Relaxed crystal structures

LuYMn4 (I-4m2), relaxed in PBEsol:
{"group": "I-4m2", "cell": {"a": 5.186, "c": 6.867}, "sites": [["Lu", "2a", 0, 0, 0], ["Y", "2c", 0, 0.5, 0.25], ["Mn", "8i", 0.2501, 0, 0.3742]]}

Ca2YFe6P6 (I4/mmm), relaxed in r2SCAN:
{"group": "I4/mmm", "cell": {"a": 3.83, "c": 29.481}, "sites": [["Y", "2a", 0, 0, 0], ["Ca", "4e", 0, 0, 0.3347], ["Fe", "8g", 0, 0.5, 0.0808], ["Fe", "4d", 0, 0.5, 0.25], ["P", "4e", 0, 0, 0.4567], ["P", "4e", 0, 0, 0.1183], ["P", "4e", 0, 0, 0.2127]]}

Ca2YFe6As6 (I4/mmm), relaxed in r2SCAN:
{"group": "I4/mmm", "cell": {"a": 3.873, "c": 36.28}, "sites": [["Y", "2a", 0, 0, 0], ["Ca", "4e", 0, 0, 0.3345], ["Fe", "8g", 0, 0.5, 0.0799], ["Fe", "4d", 0, 0.5, 0.25], ["As", "4e", 0, 0, 0.4594], ["As", "4e", 0, 0, 0.1198], ["As", "4e", 0, 0, 0.2101]]}

YZrFe3Al (P63mc), relaxed in r2SCAN:
{"group": "P6_3mc", "cell": {"a": 5.175, "c": 8.432}, "sites": [["Y", "2b", "1/3", "2/3", 0.063], ["Zr", "2b", "1/3", "2/3", 0.4401], ["Fe", "6c", 0.8291, 0.1709, 0.2488], ["Al", "2a", 0, 0, -0.0033]]}

YSc3Fe6Si2 (P3m1), relaxed in r2SCAN:
{"group": "P3m1", "cell": {"a": 5.05, "c": 8.167}, "sites": [["Y", "1b", "1/3", "2/3", 0.06], ["Sc", "1b", "1/3", "2/3", 0.4409], ["Sc", "1c", "2/3", "1/3", 0.5581], ["Sc", "1c", "2/3", "1/3", 0.9329], ["Fe", "3d", 0.8298, 0.1702, 0.2519], ["Fe", "3d", 0.1696, 0.8304, 0.7433], ["Si", "1a", 0, 0, -0.0042], ["Si", "1a", 0, 0, 0.497]]}

YSc5Fe10Be2 (Imm2), relaxed in r2SCAN:
{"group": "Imm2", "cell": {"a": 5.036, "b": 14.943, "c": 7.001}, "sites": [["Y", "2a", 0, 0, -0.0011], ["Sc", "4d", 0, 0.334, 0.0035], ["Sc", "4d", 0, 0.1678, 0.2519], ["Sc", "2b", 0, 0.5, 0.247], ["Fe", "4c", 0.2529, 0, 0.3804], ["Fe", "8e", 0.2481, 0.3313, 0.3741], ["Fe", "4d", 0, 0.0864, 0.6212], ["Fe", "4d", 0, 0.4142, 0.6299], ["Be", "4d", 0, 0.2502, 0.6258]]}

YScTi2Fe6Al2 (Pm), relaxed in r2SCAN:
{"group": "Pm", "cell": {"a": 5.17, "b": 5.011, "c": 7.051, "beta": 90}, "sites": [["Y", "1a", 0, 0, 0], ["Sc", "1b", 0.4939, 0.5, 0.5015], ["Ti", "1a", 0.5234, 0, 0.2501], ["Ti", "1b", -0.0307, 0.5, 0.731], ["Fe", "2c", -0.0215, 0.2485, 0.3806], ["Fe", "2c", 0.5121, 0.257, 0.8728], ["Fe", "1a", 0.741, 0, 0.6201], ["Fe", "1b", 0.7444, 0.5, 0.1304], ["Al", "1a", 0.2505, 0, 0.6181], ["Al", "1b", 0.2526, 0.5, 0.132]]}

Y2ZnTi2S7 (C2/m), relaxed in r2SCAN:
{"group": "C2/m", "cell": {"a": 11.679, "b": 3.689, "c": 11.068, "beta": 105.67}, "sites": [["Y", "4i", 0.2961, 0, 0.1925], ["Ti", "4i", 0.1042, 0, 0.4275], ["Zn", "2a", 0, 0, 0], ["S", "4i", 0.2649, 0, 0.6326], ["S", "4i", 0.3493, 0, 0.9569], ["S", "4i", 0.0239, 0, 0.7798], ["S", "2d", 0, 0.5, 0.5]]}

Y2CdTi2S7 (C2/m), relaxed in PBEsol:
{"group": "C2/m", "cell": {"a": 11.668, "b": 3.666, "c": 11.102, "beta": 105.63}, "sites": [["Y", "4i", 0.2949, 0, 0.1993], ["Ti", "4i", 0.1033, 0, 0.4327], ["Cd", "2a", 0, 0, 0], ["S", "4i", 0.2677, 0, 0.6312], ["S", "4i", 0.3377, 0, 0.9555], ["S", "4i", 0.0272, 0, 0.7703], ["S", "2d", 0, 0.5, 0.5]]}

Y2AgV9S18 (C2/m), relaxed in r2SCAN:
{"group": "C2/m", "cell": {"a": 6.052, "b": 10.299, "c": 19.202, "beta": 79.36}, "sites": [["Y", "4i", 0.5861, 0, 0.1664], ["Ag", "2c", 0, 0, 0.5], ["V", "2a", 0, 0, 0], ["V", "4g", 0, 0.3481, 0], ["V", "4i", 0.1652, 0, 0.3334], ["V", "8j", 0.1252, 0.3493, 0.3377], ["S", "4i", 0.2825, 0, 0.0766], ["S", "8j", 0.2942, 0.3293, 0.0718], ["S", "4i", -0.1409, 0, 0.262], ["S", "8j", 0.8557, 0.33, 0.261], ["S", "4i", 0.4297, 0, 0.4143], ["S", "8j", 0.4322, 0.3346, 0.4008]]}

Ca2YFe4Cu2Ge6 (I4/mmm), relaxed in r2SCAN:
{"group": "I4/mmm", "cell": {"a": 3.986, "c": 32.086}, "sites": [["Y", "2a", 0, 0, 0], ["Ca", "4e", 0, 0, 0.3312], ["Fe", "8g", 0, 0.5, 0.0837], ["Cu", "4d", 0, 0.5, 0.25], ["Ge", "4e", 0, 0, 0.4612], ["Ge", "4e", 0, 0, 0.1289], ["Ge", "4e", 0, 0, 0.2075]]}

Y3Fe4Ni2Ge6 (I4/mmm), relaxed in r2SCAN:
{"group": "I4/mmm", "cell": {"a": 3.944, "c": 31.694}, "sites": [["Y", "2a", 0, 0, 0], ["Y", "4e", 0, 0, 0.3291], ["Fe", "8g", 0, 0.5, 0.0853], ["Ni", "4d", 0, 0.5, 0.25], ["Ge", "4e", 0, 0, 0.4608], ["Ge", "4e", 0, 0, 0.1316], ["Ge", "4e", 0, 0, 0.2107]]}

Y3Fe4Ni2Ge6 (I4/mmm), relaxed in PBEsol:
{"group": "I4/mmm", "cell": {"a": 3.957, "c": 29.833}, "sites": [["Y", "2a", 0, 0, 0], ["Y", "4e", 0, 0, 0.3335], ["Fe", "8g", 0, 0.5, 0.0837], ["Ni", "4d", 0, 0.5, 0.25], ["Ge", "4e", 0, 0, 0.4571], ["Ge", "4e", 0, 0, 0.1247], ["Ge", "4e", 0, 0, 0.2098]]}

YSc2Fe4Ni2Si6 (I4/mmm), relaxed in r2SCAN:
{"group": "I4/mmm", "cell": {"a": 3.787, "c": 30.46}, "sites": [["Y", "2a", 0, 0, 0], ["Sc", "4e", 0, 0, 0.3285], ["Fe", "8g", 0, 0.5, 0.0868], ["Ni", "4d", 0, 0.5, 0.25], ["Si", "4e", 0, 0, 0.4606], ["Si", "4e", 0, 0, 0.1338], ["Si", "4e", 0, 0, 0.2098]]}
